Relaxed surfaces of Y3Pd20Si6 (Fm-3m)

Miller indices refer to the conventional cell with roughly a = 12.2 Å. A slab's termination, or an adsorbate's site, needn't be the most stable one. Unless it was free, the lattice is the bulk crystal's, which may come from another functional.

A (111) slab (40 Pd, 12 Si and 6 Y atoms), relaxed in r2SCAN:
58
Lattice="8.639 0 0 -4.3195 7.4816 0 0 0 27.7719" pbc="T T F"
Pd -2.026 3.818 7.833
Pd 2.026 3.818 7.833
Pd 0 7.327 7.833
Pd 1.625 0.938 7.966
Pd 7.014 0.938 7.966
Pd 4.32 5.605 7.966
Si 0 2.667 8.384
Si -2.01 6.148 8.384
Si 2.01 6.148 8.384
Y 4.32 2.494 8.787
Pd 0 4.988 9.302
Y 0 0 10.273
Pd -1.477 2.576 10.365
Pd 1.477 2.576 10.365
Pd -2.828 4.914 10.365
Pd 2.828 4.914 10.365
Pd -1.35 7.473 10.365
Pd 1.35 7.473 10.365
Pd 4.32 2.494 11.507
Y 0 4.988 12.129
Si 2.292 1.324 12.25
Si 6.347 1.324 12.25
Si 4.32 4.835 12.25
Pd 0 1.746 12.78
Pd -2.808 6.609 12.78
Pd 2.808 6.609 12.78
Pd 4.32 0.172 13.075
Pd 2.309 3.655 13.075
Pd 6.331 3.655 13.075
Pd 2.309 1.333 14.696
Pd 6.331 1.333 14.696
Pd 4.32 4.816 14.696
Pd 0 3.242 14.992
Pd -1.512 5.861 14.992
Pd 1.512 5.861 14.992
Si 4.32 0.153 15.522
Si 2.292 3.664 15.522
Si 6.347 3.664 15.522
Y 0 0 15.643
Pd 4.32 2.494 16.264
Pd 2.828 0.073 17.407
Pd 5.811 0.073 17.407
Pd 1.477 2.412 17.407
Pd 7.162 2.412 17.407
Pd 2.969 4.996 17.407
Pd 5.67 4.996 17.407
Y 0 4.988 17.499
Pd 0 0 18.47
Y 4.32 2.494 18.985
Si 0 2.321 19.388
Si -2.309 6.321 19.388
Si 2.309 6.321 19.388
Pd -1.625 4.049 19.805
Pd 1.625 4.049 19.805
Pd 0 6.865 19.805
Pd 2.026 1.17 19.939
Pd 6.613 1.17 19.939
Pd 4.32 5.143 19.939

A (511) slab (100 Pd, 30 Si and 15 Y atoms), relaxed in r2SCAN:
145
Lattice="8.639 0 0 -4.3195 22.4449 0 0 0 26.3324" pbc="T T F"
Pd 0 5.322 7.942
Si 2.239 6.11 7.935
Si 6.4 6.11 7.935
Pd 4.32 10.787 7.865
Si 0 17.414 7.855
Pd -2.843 20.712 7.859
Pd 2.843 20.712 7.859
Pd 4.32 1.859 8.236
Y 4.32 17.4 8.192
Pd -2.269 12.817 8.342
Pd 2.269 12.817 8.342
Pd -1.682 15.835 8.339
Pd 1.682 15.835 8.339
Pd 1.465 1.117 8.44
Pd 7.174 1.117 8.44
Y 0 8.311 8.504
Pd 2.332 3.811 8.685
Pd 6.307 3.811 8.685
Pd 2.959 8.272 8.654
Pd 5.68 8.272 8.654
Pd 4.32 14.69 8.826
Pd -1.588 18.644 9.04
Pd 1.588 18.644 9.04
Pd 4.32 5.762 9.073
Si 2.316 10.556 9.072
Si 6.323 10.556 9.072
Y 0 21.655 9.057
Si 4.32 21.878 9.171
Pd 0 11.132 9.347
Pd 0 13.799 9.814
Si 4.32 3.431 10.013
Pd 4.32 19.388 10.018
Si -2.326 14.333 10.143
Si 2.326 14.333 10.143
Pd 1.463 6.351 10.204
Pd 7.176 6.351 10.204
Y 0 3.329 10.252
Pd 4.32 10.121 10.547
Pd -2.31 21.222 10.581
Pd 2.31 21.222 10.581
Pd 2.822 1.615 10.681
Pd 5.817 1.615 10.681
Pd -2.983 16.604 10.796
Y 0 16.57 10.767
Pd 2.983 16.604 10.796
Pd -1.478 9.219 10.948
Pd 1.478 9.219 10.948
Pd 2.335 12.053 11.069
Pd 6.304 12.053 11.069
Pd 0 0.687 11.207
Si -2.306 18.861 11.343
Si 2.306 18.861 11.343
Pd 0 19.508 11.429
Y 4.32 7.455 11.457
Pd 2.843 4.526 11.563
Pd 5.796 4.526 11.563
Pd 4.32 14.009 11.591
Si 0 7.493 11.717
Pd 0 22.043 12.281
Pd -1.477 14.56 12.372
Pd 1.477 14.56 12.372
Si 2.036 0.295 12.525
Si 6.603 0.295 12.525
Pd 0 5.123 12.458
Si 4.32 11.685 12.451
Y 0 11.631 12.578
Pd 4.32 18.449 12.69
Pd 2.005 7.047 13.065
Pd 6.634 7.047 13.065
Pd 1.329 2.494 13.166
Y 4.32 2.494 13.166
Pd 7.31 2.494 13.166
Pd 2.835 9.912 13.159
Pd 5.804 9.912 13.159
Pd -1.485 17.52 13.173
Pd 1.485 17.52 13.173
Pd -2.315 20.385 13.267
Pd 2.315 20.385 13.267
Pd 0 8.983 13.643
Si 2.036 4.693 13.807
Si 6.603 4.693 13.807
Y 4.32 15.802 13.754
Si 0 15.748 13.881
Pd 4.32 22.309 13.874
Pd 2.843 12.872 13.961
Pd 5.796 12.872 13.961
Pd 4.32 5.39 14.052
Si 4.32 19.94 14.615
Pd 0 13.424 14.741
Pd 2.843 0.462 14.769
Pd 5.796 0.462 14.769
Pd 4.32 7.925 14.903
Y 0 19.977 14.876
Si 2.014 8.572 14.989
Si 6.625 8.572 14.989
Pd 0 4.301 15.126
Pd -1.984 15.38 15.263
Pd 1.984 15.38 15.263
Pd -2.841 18.213 15.385
Pd 2.841 18.213 15.385
Pd -1.337 10.829 15.537
Pd 1.337 10.829 15.537
Y 4.32 10.862 15.565
Pd 2.822 3.373 15.652
Pd 5.817 3.373 15.652
Pd 2.009 6.211 15.752
Pd 6.63 6.211 15.752
Pd 0 17.312 15.785
Y 0 1.658 16.08
Pd -2.857 21.082 16.128
Pd 2.857 21.082 16.128
Si -1.993 13.099 16.189
Si 1.993 13.099 16.189
Si 4.32 1.557 16.319
Pd 0 8.045 16.314
Pd 4.32 13.633 16.519
Pd 4.32 16.301 16.986
Si 0 5.555 17.161
Y 4.32 5.777 17.276
Pd 2.731 8.789 17.293
Pd 5.908 8.789 17.293
Si -2.003 16.876 17.261
Si 2.003 16.876 17.261
Pd 0 21.67 17.259
Pd 0 12.743 17.507
Pd 2.332 1.177 17.647
Pd 6.307 1.177 17.647
Pd -1.36 19.161 17.679
Pd 1.36 19.161 17.679
Y 4.32 19.122 17.828
Pd 1.465 3.871 17.893
Pd 7.174 3.871 17.893
Pd 2.638 11.598 17.993
Pd 6.001 11.598 17.993
Pd -2.051 14.616 17.99
Pd 2.051 14.616 17.99
Pd 4.32 3.128 18.096
Y 0 10.033 18.14
Si -2.08 21.323 18.398
Si 2.08 21.323 18.398
Pd 4.32 22.111 18.39
Pd 1.477 6.72 18.473
Pd 7.162 6.72 18.473
Si 4.32 10.019 18.477
Pd 0 16.646 18.468

A (311) slab (60 Pd, 18 Si and 9 Y atoms), relaxed in r2SCAN:
87
Lattice="8.639 0 0 -4.3195 14.3262 0 0 0 25.4969" pbc="T T F"
Pd 0 0.102 7.803
Pd 2.92 8.956 7.897
Pd 5.719 8.956 7.897
Pd 4.32 3.598 8.04
Pd -1.438 13.423 7.967
Pd 1.438 13.423 7.967
Si 2.073 4.352 8.133
Si 6.566 4.352 8.133
Si 0 11.608 8.344
Y 4.32 11.752 8.425
Pd 1.992 1.954 8.511
Pd 6.647 1.954 8.511
Pd 0 9.215 8.696
Y 4.32 6.539 8.931
Pd -1.357 6.413 9.129
Pd 1.357 6.413 9.129
Pd 0 3.841 9.212
Pd -1.952 11.026 9.65
Pd 1.952 11.026 9.65
Si 0 1.405 9.778
Y 4.32 1.263 9.99
Si -1.99 8.596 9.977
Si 1.99 8.596 9.977
Pd -2.808 13.857 10.193
Pd 2.808 13.857 10.193
Pd 2.858 4.275 10.402
Pd 5.781 4.275 10.402
Pd 4.32 9.166 10.409
Pd 0 12.839 10.511
Pd 0 7.979 11.275
Pd 1.489 2.255 11.46
Pd 7.15 2.255 11.46
Pd 4.32 11.611 11.469
Pd 2.816 6.974 11.585
Pd 5.823 6.974 11.585
Y 0 5.189 11.812
Si -2.021 12.242 11.794
Si 2.021 12.242 11.794
Si 4.32 5.178 12.068
Pd -2.002 9.798 12.171
Pd 2.002 9.798 12.171
Pd 4.32 2.71 12.447
Y 0 0 12.748
Pd 2.998 0 12.748
Pd 5.641 0 12.748
Pd 0 11.617 13.05
Pd 2.318 4.529 13.326
Pd 6.321 4.529 13.326
Si 0 9.148 13.429
Si 2.298 2.084 13.703
Si 6.341 2.084 13.703
Y 4.32 9.137 13.685
Pd -1.503 7.352 13.912
Pd 1.503 7.352 13.912
Pd 0 2.715 14.028
Pd -2.83 12.071 14.036
Pd 2.83 12.071 14.036
Pd 4.32 6.347 14.222
Pd 4.32 1.487 14.986
Pd 0 5.16 15.088
Pd -1.462 10.051 15.095
Pd 1.462 10.051 15.095
Pd 1.511 0.469 15.304
Pd 7.128 0.469 15.304
Si 2.329 5.73 15.52
Si 6.31 5.73 15.52
Y 0 13.064 15.507
Si 4.32 12.921 15.719
Pd 2.368 3.3 15.847
Pd 6.271 3.3 15.847
Pd 4.32 10.485 16.285
Pd 2.963 7.913 16.367
Pd 5.676 7.913 16.367
Y 0 7.787 16.566
Pd 4.32 5.111 16.801
Pd -2.328 12.372 16.986
Pd 2.328 12.372 16.986
Y 0 2.574 17.072
Si 4.32 2.718 17.153
Si -2.247 9.974 17.364
Si 2.247 9.974 17.364
Pd 2.882 0.903 17.53
Pd 5.757 0.903 17.53
Pd 0 10.728 17.457
Pd -1.399 5.37 17.6
Pd 1.399 5.37 17.6
Pd 4.32 14.225 17.694

A (531) slab (100 Pd, 30 Si and 15 Y atoms), relaxed in r2SCAN with the first 55 atoms held:
145
Lattice="14.9632 0 0 -2.4939 14.754 0 0 0 25.3902" pbc="T T F"
Si 8.812 2.67 10.777
Pd 8.819 7.905 10.823
Pd 5.851 8.48 10.83
Pd 0.095 13.441 10.751
Pd 9.88 13.441 10.751
Pd 4.988 13.586 10.83
Si 1.33 2.923 10.915
Y 0 10.117 10.95
Si 7.648 10.061 11.053
Pd 0.181 5.089 11.152
Pd 9.208 4.961 11.387
Y 0 0 11.466
Pd 3.262 9.793 11.545
Pd 12.289 9.665 11.78
Si 4.821 4.693 11.879
Y 12.469 4.637 11.982
Si 11.139 11.831 12.017
Pd 7.482 1.168 12.102
Pd 6.619 6.274 12.102
Pd 3.65 6.848 12.109
Pd 2.589 1.313 12.181
Pd 12.374 1.313 12.181
Si 3.658 12.084 12.155
Pd 11.132 7.124 12.259
Pd 5.851 11.106 12.26
Pd 2.494 14.241 12.409
Pd 2.494 4.307 12.588
Pd -0.863 7.442 12.738
Pd 8.819 11.424 12.738
Pd 4.892 2.481 12.816
Pd 10.071 2.481 12.816
Si 1.33 6.464 12.842
Pd 0 2.626 12.895
Pd 1.337 11.699 12.888
Pd -1.631 12.274 12.895
Si 8.812 6.717 12.98
Y 7.482 13.911 13.015
Si 0.166 13.855 13.118
Pd 7.662 8.883 13.217
Y 7.482 3.794 13.531
Pd 1.726 8.755 13.452
Pd 10.743 13.587 13.61
Pd 4.807 13.459 13.845
Si 12.303 8.487 13.944
Y 4.988 8.431 14.047
Si 6.151 0.871 14.082
Si 13.633 1.124 14.22
Pd 0 4.962 14.167
Pd 4.892 5.107 14.246
Pd 10.071 5.107 14.246
Pd -0.863 10.068 14.167
Pd 11.132 10.642 14.175
Pd 0.863 0.146 14.325
Pd 3.65 10.917 14.324
Pd 12.469 3.281 14.474
Pd 12.399 2.166 7.823
Si 2.247 11.861 7.817
Si 11.078 4.135 7.973
Pd 5.117 8.195 8.131
Pd 1.117 13.931 8.145
Pd 5.642 3.606 8.162
Si 3.52 4.56 8.151
Pd 9.938 8.568 8.191
Y 10.225 11.893 8.184
Pd 3.968 13.557 8.195
Pd 8.647 14.243 8.248
Pd 2.455 6.675 8.31
Pd -0.067 8.476 8.338
Pd -0.093 11.433 8.446
Pd 8.799 3.804 8.634
Pd 11.559 14.524 8.572
Si -1.184 13.622 8.716
Pd 1.288 4.104 8.778
Pd 13.222 4.763 8.839
Pd 7.504 9.544 8.768
Pd 2.278 9.709 8.797
Pd 12.522 9.685 8.8
Si 6.292 13.935 8.766
Si 0.165 6.241 8.931
Pd 7.66 1.32 9.095
Y 7.464 6.275 9.054
Pd 1.814 1.176 9.291
Pd 10.638 6.009 9.32
Y 4.988 10.95 9.264
Pd 4.776 5.863 9.741
Si 12.285 0.916 9.804
Si 3.627 8.036 9.919
Pd 7.569 12.233 9.928
Y 5.03 0.874 9.986
Pd 12.479 12.072 9.995
Pd 14.105 2.511 10.065
Pd 11.104 3.032 10.111
Si 11.192 8.262 10.08
Pd 3.626 3.319 10.213
Pd 13.24 7.136 10.208
Pd 2.412 12.274 10.178
Pd 9.968 10.436 10.389
Pd 9.946 0.494 10.545
Pd 6.618 3.651 10.62
Pd 1.319 7.62 10.7
Pd 9.972 8.117 14.599
Pd 3.834 0.457 14.756
Pd 2.589 6.287 14.827
Pd 12.426 6.253 14.826
Pd 6.681 11.418 14.777
Pd 11.327 0.745 14.9
Si 8.781 10.272 14.885
Pd 8.326 1.299 14.953
Y 2.441 2.911 15.037
Pd 7.533 6.469 15.033
Si 1.348 10.498 15.095
Si 10.146 2.874 15.2
Pd 0.183 12.661 15.262
Pd 5.768 2.654 15.692
Y 0.009 7.581 15.727
Pd 9.318 12.561 15.692
Pd -0.2 2.457 15.937
Y 12.486 12.21 16.007
Si 4.753 12.346 16.095
Pd 2.698 8.83 16.238
Pd 7.44 8.859 16.247
Pd 6.682 13.806 16.235
Pd 3.631 14.47 16.24
Si 13.663 4.605 16.256
Si 6.184 4.946 16.28
Pd 12.417 8.908 16.273
Pd 11.141 14.703 16.339
Pd 8.417 4.083 16.424
Pd 5.076 7.109 16.542
Pd 5.044 10.092 16.739
Pd 2.476 11.903 16.705
Pd 11.302 4.296 16.763
Pd 1.038 4.968 16.829
Pd 10.009 10.023 16.83
Pd 1.586 0.057 16.864
Pd 3.912 4.545 16.899
Y 10.029 6.751 16.871
Pd -0.145 10.293 16.885
Si 1.342 14.026 16.903
Si 8.869 14.446 17.085
Pd 10.025 1.637 17.193
Si 2.769 6.64 17.185
Pd 3.868 1.607 17.286
Y 7.495 11.342 17.496
Pd 12.991 6.47 17.55

A (331) slab (80 Pd, 24 Si and 12 Y atoms), relaxed in r2SCAN:
116
Lattice="8.639 0 0 4.3195 18.8283 0 0 0 25.8616" pbc="T T F"
Pd 2.011 4.49 7.822
Pd 6.629 4.491 7.821
Si 8.639 3.244 8.014
Pd 4.32 13.831 7.958
Pd 5.933 16.39 8.005
Pd 11.344 16.39 8.005
Pd 7.304 10.435 8.106
Pd 9.976 10.434 8.105
Si 6.268 12.49 8.246
Si 11.012 12.489 8.246
Y 4.32 2.934 8.267
Pd 4.32 11.06 8.504
Pd 4.32 6.077 8.576
Pd 8.64 12.894 8.701
Y 4.319 18.744 8.672
Pd 7.291 18.692 8.827
Pd 9.987 18.692 8.826
Pd 8.64 7.866 8.903
Si 1.998 6.488 9.154
Si 6.641 6.489 9.154
Pd 1.556 2.297 9.536
Pd 7.083 2.298 9.537
Pd 2.802 8.682 9.503
Pd 5.84 8.683 9.505
Si 4.319 15.633 9.52
Y 8.639 15.939 9.517
Pd 8.639 5.138 9.607
Pd 6.364 14.281 9.877
Pd 10.914 14.28 9.877
Pd 2.782 4.538 10.529
Pd 5.856 4.538 10.529
Pd 6.297 11.541 10.516
Pd 10.981 11.541 10.515
Pd 4.319 1.845 10.695
Si 4.319 10.123 10.714
Y 8.639 9.961 10.787
Pd 5.756 17.106 10.788
Pd 11.521 17.106 10.788
Si 2.296 0.483 10.983
Si 6.342 0.483 10.982
Y 4.32 6.943 11.427
Pd 8.639 13.176 11.403
Pd 8.639 17.945 11.418
Pd 7.293 7.002 11.456
Pd 9.986 7.002 11.456
Pd 8.639 0.791 11.588
Pd 4.319 14.686 11.8
Si 4.319 3.778 12.203
Y 8.639 3.975 12.206
Si 6.349 13.334 12.156
Si 10.929 13.333 12.156
Pd 2.857 9.353 12.469
Pd 5.783 9.353 12.468
Pd 4.319 11.946 12.465
Pd 7.13 15.576 12.482
Pd 10.147 15.575 12.482
Pd 2.303 2.363 12.57
Pd 6.337 2.363 12.57
Pd 6.622 18.448 13.292
Pd 10.656 18.448 13.291
Pd 2.811 5.235 13.379
Pd 5.828 5.234 13.379
Pd 8.639 8.864 13.396
Pd 7.175 11.457 13.394
Pd 10.101 11.457 13.393
Si 2.03 7.477 13.706
Si 6.609 7.476 13.705
Y 4.32 16.835 13.655
Si 8.639 17.032 13.659
Pd 8.639 6.124 14.062
Pd 8.639 1.191 14.274
Pd 4.32 2.865 14.443
Pd 5.666 13.809 14.406
Pd 11.612 13.808 14.406
Y 8.639 13.867 14.435
Pd 4.32 7.635 14.459
Si 2.297 1.499 14.88
Si 6.343 1.499 14.879
Pd 1.438 3.704 15.074
Pd 7.202 3.704 15.074
Si 8.639 10.687 15.147
Y 4.319 10.849 15.075
Pd 4.32 0.137 15.167
Pd 6.661 9.269 15.346
Pd 10.616 9.27 15.346
Pd 7.102 16.272 15.333
Pd 10.176 16.272 15.333
Pd 2.045 6.53 15.984
Pd 6.594 6.529 15.984
Y 4.319 4.872 16.345
Si 8.639 5.177 16.342
Pd 4.319 15.673 16.255
Pd 5.875 18.512 16.325
Pd 11.403 18.513 16.325
Pd 7.118 12.128 16.356
Pd 10.156 12.129 16.359
Si 6.317 14.322 16.708
Si 10.96 14.322 16.707
Pd 2.972 2.118 17.035
Pd 5.668 2.118 17.034
Pd 4.319 12.944 16.958
Y 8.639 2.066 17.189
Pd 4.319 7.916 17.161
Pd 8.639 14.733 17.286
Pd 8.638 9.75 17.357
Si 1.947 8.321 17.616
Si 6.691 8.32 17.616
Y 8.638 17.876 17.594
Pd 2.982 10.376 17.757
Pd 5.655 10.375 17.756
Si 4.32 17.566 17.847
Pd 1.614 4.421 17.857
Pd 7.025 4.42 17.857
Pd 8.639 6.98 17.903
Pd 6.33 16.32 18.04
Pd 10.948 16.321 18.04

A (531) slab (100 Pd, 30 Si and 15 Y atoms), relaxed in r2SCAN with the first 57 atoms held:
145
Lattice="14.9632 0 0 -2.4939 14.754 0 0 0 25.5467" pbc="T T F"
Pd 9.975 8.101 10.837
Pd 3.831 0.464 10.987
Pd 6.619 11.236 10.987
Pd 11.313 0.739 11.137
Pd 8.345 1.314 11.144
Pd 2.589 6.275 11.066
Pd 12.374 6.275 11.066
Pd 7.482 6.42 11.144
Si 8.812 10.257 11.092
Si 1.33 10.511 11.229
Y 2.494 2.951 11.264
Si 10.142 2.895 11.367
Pd 0.181 12.677 11.466
Pd 9.208 12.549 11.701
Y 0 7.588 11.78
Pd 5.756 2.627 11.859
Pd -0.181 2.499 12.095
Si 4.821 12.281 12.193
Si 13.633 4.665 12.331
Y 12.469 12.225 12.297
Pd 7.482 8.756 12.416
Pd 6.619 13.862 12.416
Pd 3.65 14.436 12.424
Si 6.151 4.918 12.469
Pd 2.589 8.901 12.495
Pd 12.374 8.901 12.495
Pd 8.345 3.94 12.574
Pd 11.132 14.711 12.573
Pd 4.988 7.075 12.723
Pd 2.494 11.895 12.903
Pd 1.631 0.276 13.052
Pd 11.313 4.258 13.052
Pd 4.892 10.069 13.131
Pd 10.071 10.069 13.131
Pd 3.831 4.533 13.202
Pd 0.863 5.108 13.21
Pd 0 10.214 13.21
Si 1.33 14.051 13.157
Y 9.975 6.745 13.329
Si 8.812 14.305 13.295
Si 2.66 6.688 13.432
Pd 10.156 1.717 13.531
Pd 4.22 1.589 13.766
Y 7.482 11.382 13.845
Pd 13.237 6.421 13.924
Pd 7.301 6.293 14.16
Si -0.166 1.321 14.258
Y 7.482 1.265 14.362
Si 6.151 8.459 14.396
Pd 1.631 2.902 14.481
Pd 13.626 3.476 14.489
Si -1.33 8.712 14.534
Pd 0 12.55 14.481
Pd 6.144 3.751 14.639
Pd 0.863 7.734 14.639
Pd 4.892 12.695 14.56
Pd 10.071 12.695 14.56
Y -0.003 0.04 7.814
Pd 3.627 9.762 8.039
Si 4.733 4.748 8.123
Pd 12.424 9.75 8.124
Si 11.085 11.702 8.219
Pd 7.617 1.059 8.433
Pd 3.579 6.839 8.41
Pd 5.898 11.324 8.445
Si 3.643 12.106 8.412
Pd 12.461 1.39 8.466
Y 12.7 4.725 8.474
Pd 6.455 6.425 8.511
Pd 2.445 1.291 8.571
Pd 11.147 7.077 8.551
Pd 2.51 14.229 8.607
Pd 2.423 4.271 8.758
Pd -0.907 7.355 8.883
Si 1.311 6.431 9.01
Pd 8.815 11.427 8.966
Pd 10.016 2.396 9.067
Pd 0.053 2.535 9.068
Pd 4.799 2.551 9.07
Si 8.789 6.78 9.078
Pd 1.353 11.662 9.068
Pd -1.698 12.334 9.085
Si 0.234 13.789 9.217
Y 7.458 13.896 9.323
Pd 7.682 8.929 9.388
Y 7.486 3.794 9.564
Pd 1.687 8.733 9.599
Pd 10.61 13.593 9.6
Si 12.293 8.51 10.111
Pd 4.796 13.462 10.056
Si 6.132 0.88 10.224
Pd 10.063 5.069 10.229
Pd 0.009 4.91 10.317
Y 5.044 8.468 10.284
Si 13.664 1.116 10.425
Pd -0.847 10.086 10.362
Pd 11.117 10.645 10.408
Pd 4.894 5.094 10.486
Pd -1.697 14.721 10.535
Pd 3.645 10.914 10.561
Pd 12.464 3.282 10.691
Pd 12.502 10.885 14.767
Pd 12.477 0.949 14.921
Pd 9.178 4.239 15.113
Pd 3.835 8.054 15.063
Pd 2.586 13.863 15.133
Si 11.235 3.119 15.231
Pd 11.335 8.348 15.196
Pd 8.336 8.88 15.257
Y 2.44 10.497 15.341
Pd 7.461 14.082 15.308
Si 3.85 3.339 15.4
Pd 12.389 13.897 15.375
Si 10.163 10.465 15.507
Pd 2.679 5.509 15.571
Pd 11.789 5.365 15.982
Pd 5.806 10.234 16.031
Y 2.494 0.417 16.055
Pd -0.194 10.039 16.236
Y 0.006 5.08 16.286
Si 7.273 5.161 16.393
Pd 5.185 1.641 16.528
Pd 9.896 1.705 16.519
Pd -0.027 1.826 16.545
Pd 9.2 6.618 16.466
Pd 6.138 7.296 16.547
Si -1.298 12.193 16.548
Si 6.183 12.538 16.609
Pd 13.624 7.549 16.661
Pd 8.4 11.615 16.735
Pd 5.058 14.679 16.872
Pd 7.516 2.917 16.985
Pd 4.978 4.739 17.011
Pd 12.496 2.803 17.116
Pd 11.306 11.898 17.06
Pd 1.036 12.538 17.113
Y 9.721 14.249 17.126
Pd 2.367 3.16 17.188
Si 3.851 6.858 17.211
Pd 1.588 7.64 17.18
Pd 3.912 12.113 17.215
Si 11.344 7.237 17.331
Pd 10.044 9.213 17.49
Si 2.756 14.209 17.497
Pd 3.859 9.202 17.584

A (211) slab (100 Pd, 30 Si and 15 Y atoms), relaxed in r2SCAN:
145
Lattice="8.639 0 0 0 21.1612 0 0 0 28.7277" pbc="T T F"
Pd 0 4.484 7.857
Si 2.242 5.232 8.106
Si 6.398 5.232 8.106
Pd 2.298 2.821 8.255
Pd 6.341 2.821 8.255
Pd 1.407 9.682 8.687
Pd 7.232 9.682 8.687
Pd 4.32 4.504 9.049
Si 4.32 1.889 9.113
Pd 2.651 0.121 9.317
Pd 5.988 0.121 9.317
Y 0 7.154 9.295
Pd 2.974 7.024 9.468
Pd 5.665 7.024 9.468
Pd 4.32 9.784 9.519
Pd 2.875 14.037 9.478
Pd 5.764 14.037 9.478
Pd 0 15.072 9.482
Pd 0 20.145 9.539
Y 0 1.822 9.617
Si 4.32 12.196 9.564
Y 0 12.337 9.656
Pd 4.32 18.479 10.247
Pd 1.471 4.66 10.33
Pd 7.168 4.66 10.33
Si 2.025 19.185 10.391
Si 6.614 19.185 10.391
Pd 1.997 16.759 10.496
Pd 6.642 16.759 10.496
Si 2.33 8.981 10.696
Si 6.309 8.981 10.696
Pd 2.364 11.41 10.759
Pd 6.275 11.41 10.759
Pd 2.848 2.447 11.015
Pd 5.791 2.447 11.015
Pd 0 9.465 11.199
Si 0 15.975 11.663
Pd 0 18.408 11.659
Y 4.32 5.292 11.846
Pd 1.518 14.099 11.753
Pd 7.121 14.099 11.753
Y 4.32 15.845 11.814
Y 4.32 21.11 11.758
Pd 4.32 8.156 11.884
Pd 4.32 13.037 11.908
Pd 1.358 21.122 11.867
Pd 7.281 21.122 11.867
Pd 1.504 7.094 11.969
Pd 7.135 7.094 11.969
Si 0 5.241 12.109
Pd 0 2.762 12.159
Pd 0 11.698 12.633
Pd 2.83 18.696 12.669
Pd 5.809 18.696 12.669
Pd 2.318 9.782 13.063
Pd 6.321 9.782 13.063
Si 2.301 12.238 13.069
Si 6.338 12.238 13.069
Si 2.03 1.869 13.191
Si 6.609 1.869 13.191
Pd 2.021 4.375 13.238
Pd 6.618 4.375 13.238
Pd 1.493 16.531 13.478
Pd 7.146 16.531 13.478
Pd 4.32 2.455 13.554
Si 4.32 8.96 14.239
Pd 4.32 11.418 14.231
Pd 0 1.025 14.336
Pd 2.822 7.092 14.309
Pd 5.817 7.092 14.309
Y 0 19.375 14.337
Pd 0 6.029 14.391
Y 0 8.84 14.391
Y 0 14.107 14.364
Pd 2.996 14.107 14.364
Pd 5.643 14.107 14.364
Pd 2.822 21.123 14.419
Pd 5.817 21.123 14.419
Pd 4.32 16.796 14.496
Si 4.32 19.255 14.488
Pd 4.32 4.599 15.173
Pd 1.493 11.684 15.25
Pd 7.146 11.684 15.25
Pd 2.021 2.679 15.49
Pd 6.618 2.679 15.49
Si 2.03 5.185 15.537
Si 6.609 5.185 15.537
Si 2.301 15.977 15.659
Si 6.338 15.977 15.659
Pd 2.318 18.433 15.665
Pd 6.321 18.433 15.665
Pd 2.83 9.519 16.059
Pd 5.809 9.519 16.059
Pd 0 16.517 16.095
Si 0 1.813 16.618
Pd 0 4.292 16.569
Pd 4.32 15.178 16.82
Pd 4.32 20.059 16.844
Pd 1.504 21.121 16.758
Pd 7.135 21.121 16.758
Y 4.32 1.762 16.882
Pd 1.358 7.093 16.86
Pd 7.281 7.093 16.86
Y 4.32 12.37 16.913
Y 4.32 7.105 16.97
Pd 1.518 14.116 16.974
Pd 7.121 14.116 16.974
Pd 0 9.807 17.069
Si 0 12.24 17.064
Pd 0 18.75 17.528
Pd 2.848 4.606 17.713
Pd 5.791 4.606 17.713
Pd 2.364 16.805 17.969
Pd 6.275 16.805 17.969
Si 2.33 19.234 18.032
Si 6.309 19.234 18.032
Pd 1.997 11.456 18.232
Pd 6.642 11.456 18.232
Si 2.025 9.03 18.337
Si 6.614 9.03 18.337
Pd 1.471 2.394 18.397
Pd 7.168 2.394 18.397
Pd 4.32 9.736 18.48
Y 0 5.231 19.111
Y 0 15.878 19.072
Pd 0 8.07 19.189
Pd 0 13.143 19.245
Pd 2.875 14.178 19.249
Pd 5.764 14.178 19.249
Si 4.32 16.019 19.164
Pd 4.32 18.431 19.209
Pd 2.974 0.03 19.26
Pd 5.665 0.03 19.26
Pd 2.651 6.933 19.411
Pd 5.988 6.933 19.411
Y 0 21.061 19.432
Si 4.32 5.165 19.614
Pd 4.32 2.55 19.679
Pd 1.407 18.533 20.041
Pd 7.232 18.533 20.041
Pd 2.298 4.233 20.473
Pd 6.341 4.233 20.473
Si 2.242 1.821 20.622
Si 6.398 1.821 20.622
Pd 0 2.569 20.871
